Relaxed surfaces of LaCo2Ge2 (I4/mmm)

Miller indices refer to the conventional cell with roughly a = 4.2 Å, c = 9.9 Å. A slab's termination, or an adsorbate's site, needn't be the most stable one. Unless it was free, the lattice is the bulk crystal's, which may come from another functional.

A (103) slab (12 Co, 12 Ge and 6 La atoms), relaxed in RPBE:
30
Lattice="8.2894 0 0 2.2039 8.0938 0 0 0 22.2753" pbc="T T F"
Ge 4.19 7.29 8.229
Ge 8.334 7.29 8.229
Co 2.031 1.502 8.303
Co 6.176 1.502 8.303
Ge 4.108 2.468 8.609
Ge 8.253 2.468 8.609
La 2.089 4.985 8.574
La 6.234 4.985 8.574
Co 4.071 0.035 9.158
Co 8.216 0.035 9.158
Co 4.186 6.553 10.513
Co 8.33 6.553 10.513
Ge 4.143 4.215 10.875
Ge 8.288 4.215 10.875
La 2.029 1.729 11.138
La 6.173 1.729 11.138
Ge 2.118 7.337 11.401
Ge 6.262 7.337 11.401
Co 2.075 4.999 11.763
Co 6.22 4.999 11.763
Co 4.131 3.424 13.118
Co 8.275 3.424 13.118
Ge 4.094 0.991 13.666
Ge 8.238 0.991 13.666
La 4.172 6.568 13.701
La 8.316 6.568 13.701
Co 2.026 1.957 13.973
Co 6.17 1.957 13.973
Ge 2.071 4.263 14.046
Ge 6.216 4.263 14.046

A (103) slab with H added as an adsorbate (12 Co, 12 Ge, 1 H and 6 La atoms, net moment 0.2 μB), relaxed in RPBE with the first 16 atoms held:
31
Lattice="8.2894 0 0 2.2039 8.0938 0 0 0 22.2753" pbc="T T F"
Ge 4.19 7.29 6.979
Ge 8.334 7.29 6.979
Co 2.031 1.502 7.053
Co 6.176 1.502 7.053
La 2.089 4.985 7.324
La 6.234 4.985 7.324
Ge 4.108 2.468 7.359
Ge 8.253 2.468 7.359
Co 4.071 0.035 7.908
Co 8.216 0.035 7.908
Co 4.186 6.553 9.263
Co 8.33 6.553 9.263
Ge 4.143 4.215 9.625
Ge 8.288 4.215 9.625
La 2.029 1.729 9.888
La 6.173 1.729 9.888
Ge 2.112 7.332 10.148
Ge 6.269 7.331 10.146
Co 2.073 5 10.513
Co 6.222 4.995 10.524
Co 4.144 3.408 11.864
Co 8.264 3.41 11.859
Ge 4.07 1.02 12.395
Ge 8.263 1.027 12.401
La 4.179 6.548 12.445
La 8.315 6.631 12.504
Co 2.026 1.966 12.704
Ge 6.222 4.193 12.788
Ge 2.061 4.261 12.789
Co 6.167 1.83 12.887
H 6.194 0.671 13.913

A (103) slab with H added as an adsorbate (12 Co, 12 Ge, 1 H and 6 La atoms, net moment 0.4 μB), relaxed in RPBE with the first 16 atoms held:
31
Lattice="8.2894 0 0 2.2039 8.0938 0 0 0 22.2753" pbc="T T F"
Ge 4.19 7.29 6.979
Ge 8.334 7.29 6.979
Co 2.031 1.502 7.053
Co 6.176 1.502 7.053
La 2.089 4.985 7.324
La 6.234 4.985 7.324
Ge 4.108 2.468 7.359
Ge 8.253 2.468 7.359
Co 4.071 0.035 7.908
Co 8.216 0.035 7.908
Co 4.186 6.553 9.263
Co 8.33 6.553 9.263
Ge 4.143 4.215 9.625
Ge 8.288 4.215 9.625
La 2.029 1.729 9.888
La 6.173 1.729 9.888
Ge 2.118 7.335 10.151
Ge 6.262 7.344 10.152
Co 2.074 4.997 10.518
Co 6.22 5.012 10.492
Co 4.115 3.447 11.877
Co 8.289 3.439 11.873
Ge 4.083 1.018 12.386
Ge 8.243 0.99 12.388
La 4.213 6.596 12.486
La 8.273 6.611 12.498
Co 2.018 1.991 12.739
Ge 6.215 4.209 12.703
Co 6.171 1.922 12.778
Ge 2.066 4.303 12.806
H 6.23 5.694 13.706

A (103) slab with H added as an adsorbate (12 Co, 12 Ge, 1 H and 6 La atoms, net moment 0.1 μB), relaxed in RPBE with the first 16 atoms held:
31
Lattice="8.2894 0 0 2.2039 8.0938 0 0 0 22.2753" pbc="T T F"
Ge 4.19 7.29 6.979
Ge 8.334 7.29 6.979
Co 2.031 1.502 7.053
Co 6.176 1.502 7.053
La 2.089 4.985 7.324
La 6.234 4.985 7.324
Ge 4.108 2.468 7.359
Ge 8.253 2.468 7.359
Co 4.071 0.035 7.908
Co 8.216 0.035 7.908
Co 4.186 6.553 9.263
Co 8.33 6.553 9.263
Ge 4.143 4.215 9.625
Ge 8.288 4.215 9.625
La 2.029 1.729 9.888
La 6.173 1.729 9.888
Ge 6.262 7.337 10.145
Ge 2.121 7.337 10.152
Co 2.071 4.996 10.512
Co 6.222 5.008 10.514
Co 8.278 3.51 11.879
Co 4.133 3.561 11.884
Ge 4.086 1.08 12.528
Ge 8.247 1.093 12.487
Co 2.039 2.06 12.53
La 4.205 6.654 12.508
La 8.296 6.672 12.5
Co 6.162 2.018 12.575
Ge 6.231 4.308 12.807
Ge 2.062 4.352 12.82
H 6.256 7.505 13.348
